Relaxed structures: Fm-3m RbF(100) on I4mm Pb2ZrTiO6(110) [perovskite (100)]

2 cells of RbF(100) on 1 of Pb2ZrTiO6(110), with [010] along [1-11]; the film is strained by +4.9% and +1.7% in the plane and −1.1% along its normal. The learned potential PET-MAD placed the film on the substrate, for up to three pairs of terminations. DFT then relaxed up to 6 Å on each side of the interface, with the rest of the substrate held and the rest of the film rigid, and the same atoms of each slab alone.

The interface (14 F, 30 O, 10 Pb, 14 Rb, 5 Ti and 5 Zr atoms), relaxed in r2SCAN+rVV10:
78
Lattice="5.7721 0 0 -0.1768 5.7694 0 0 0 50.4" pbc="T T F"
Pb 1.295 1.424 6.82
O 4.802 1.561 6.791
O 1.714 3.699 6.921
Pb 4.099 3.858 6.89
Ti 1.473 4.09 8.742
O -0.028 5.157 8.682
O 2.815 5.531 8.709
Zr 4.496 1.129 8.785
O 3.434 2.858 8.841
O 0.628 2.261 8.886
O 1.745 3.916 10.753
Pb 4.185 4.093 10.846
O 4.719 1.111 10.874
Pb 1.432 1.33 10.899
Ti 4.495 1.239 12.832
O 0.276 2.449 12.832
O 3.178 2.515 12.832
Zr 1.508 4.136 12.832
O 3.156 5.418 12.832
O 0.105 5.496 12.832
O 4.691 1.049 14.782
Pb 1.448 1.395 14.841
Pb 4.246 4.279 14.841
O 1.716 3.934 14.9
Zr 4.482 1.251 16.85
O 0.358 2.534 16.85
O 3.08 2.611 16.85
Ti 1.52 4.124 16.85
O 3.074 5.334 16.85
O 0.204 5.4 16.85
O 1.716 3.934 18.8
O 4.691 1.049 18.918
Pb 1.448 1.395 18.859
Pb 4.246 4.279 18.859
Ti 4.495 1.244 20.856
O 0.278 2.445 20.861
O 3.187 2.511 20.864
Zr 1.509 4.136 20.856
O 3.157 5.418 20.86
O 0.105 5.484 20.875
O 4.676 1.055 22.819
Pb 1.473 1.392 22.933
O 1.713 3.936 22.935
Pb 4.269 4.277 22.91
Zr 4.5 1.24 24.837
Ti 1.53 4.125 24.817
O 0.319 2.581 24.853
O 3.085 2.599 24.894
O 0.21 5.4 24.855
O 3.028 5.371 24.856
F 1.601 4.049 26.899
F 4.601 1.139 27.007
Rb 1.685 1.174 26.974
Rb 4.481 4.054 26.97
Rb 1.618 4.063 29.736
F 1.709 1.18 29.784
Rb 4.594 1.176 29.787
F 4.503 4.06 29.783
Rb 1.714 1.179 32.528
F 4.6 1.179 32.528
F 1.626 4.063 32.528
Rb 4.512 4.063 32.528
F 1.714 1.179 35.291
Rb 4.6 1.179 35.291
Rb 1.626 4.063 35.291
F 4.512 4.063 35.291
Rb 1.714 1.179 38.054
F 4.6 1.179 38.054
F 1.626 4.063 38.054
Rb 4.512 4.063 38.054
F 1.709 1.179 40.846
Rb 4.611 1.187 40.817
Rb 1.636 4.072 40.817
F 4.506 4.064 40.846
F 4.599 1.176 43.538
F 1.624 4.06 43.538
Rb 1.714 1.178 43.584
Rb 4.511 4.063 43.584

The strained slab of Fm-3m RbF(100) alone (14 F and 14 Rb atoms), relaxed in r2SCAN+rVV10:
28
Lattice="5.7721 0 0 -0.1768 5.7694 0 0 0 30.24" pbc="T T F"
Rb 1.741 1.184 6.825
Rb 4.538 4.068 6.825
F 4.626 1.183 6.874
F 1.652 4.068 6.874
F 1.74 1.184 9.569
Rb 4.628 1.184 9.599
Rb 1.653 4.069 9.599
F 4.537 4.069 9.569
Rb 1.742 1.183 12.359
F 4.628 1.183 12.359
F 1.654 4.068 12.359
Rb 4.54 4.068 12.359
F 1.742 1.183 15.122
Rb 4.628 1.183 15.122
Rb 1.654 4.068 15.122
F 4.54 4.068 15.122
Rb 1.742 1.183 17.884
F 4.628 1.183 17.884
F 1.654 4.068 17.884
Rb 4.54 4.068 17.884
Rb 4.639 1.192 20.648
Rb 1.664 4.077 20.648
F 1.737 1.184 20.676
F 4.535 4.069 20.676
Rb 1.742 1.183 23.415
F 4.627 1.18 23.369
F 1.652 4.065 23.369
Rb 4.539 4.068 23.415

The interface (14 F, 30 O, 10 Pb, 14 Rb, 5 Ti and 5 Zr atoms), relaxed in r2SCAN+rVV10:
78
Lattice="5.7721 0 0 -0.1768 5.7694 0 0 0 50.4" pbc="T T F"
O 0.216 2.483 6.541
O 3.113 5.479 6.549
O 3.178 2.519 6.628
Zr 1.514 4.131 6.625
O 0.097 5.491 6.606
Ti 4.5 1.241 6.725
Pb 1.519 1.359 8.417
Pb 4.305 4.229 8.393
O 4.66 1.079 8.52
O 1.671 3.965 8.572
Zr 4.483 1.246 10.601
O 0.354 2.541 10.59
O 3.076 2.59 10.553
Ti 1.515 4.126 10.593
O 3.079 5.32 10.586
O 0.221 5.396 10.576
O 1.716 3.934 12.517
O 4.691 1.049 12.635
Pb 1.448 1.395 12.576
Pb 4.246 4.279 12.576
Ti 4.495 1.239 14.585
O 0.276 2.449 14.585
O 3.178 2.515 14.585
Zr 1.508 4.136 14.585
O 3.156 5.418 14.585
O 0.105 5.496 14.585
O 4.691 1.049 16.536
Pb 1.448 1.395 16.595
Pb 4.246 4.279 16.595
O 1.716 3.934 16.654
Zr 4.482 1.251 18.604
O 0.358 2.534 18.604
O 3.08 2.611 18.604
Ti 1.52 4.124 18.604
O 3.074 5.334 18.604
O 0.204 5.4 18.604
Pb 1.51 1.428 20.544
O 1.683 3.91 20.554
Pb 4.364 4.346 20.607
O 4.671 1.017 20.674
O 0.436 2.288 22.503
Zr 1.598 4.134 22.642
O -0.063 5.248 22.581
Ti 4.535 1.298 22.655
O 3.324 2.67 22.702
O 3.028 5.583 22.698
O 4.902 1.059 24.543
Pb 4.581 4.475 24.506
Pb 1.423 1.529 24.606
O 1.235 3.784 24.659
F 1.439 1.698 27.237
Rb 4.365 1.72 27.234
Rb 1.503 4.574 27.297
F 4.403 4.636 27.28
Rb 1.507 1.685 30.031
F 4.384 1.694 30.028
Rb 4.335 4.583 30.039
F 1.449 4.565 30.059
F 1.523 1.698 32.801
Rb 4.409 1.698 32.801
Rb 1.435 4.583 32.801
F 4.321 4.583 32.801
Rb 1.523 1.698 35.564
F 4.409 1.698 35.564
F 1.435 4.583 35.564
Rb 4.321 4.583 35.564
F 1.523 1.698 38.327
Rb 4.409 1.698 38.327
Rb 1.435 4.583 38.327
F 4.321 4.583 38.327
Rb 1.534 1.707 41.09
F 4.404 1.699 41.118
F 1.429 4.583 41.118
Rb 4.331 4.591 41.09
F 1.522 1.695 43.811
F 4.319 4.58 43.811
Rb 4.409 1.698 43.857
Rb 1.434 4.582 43.857
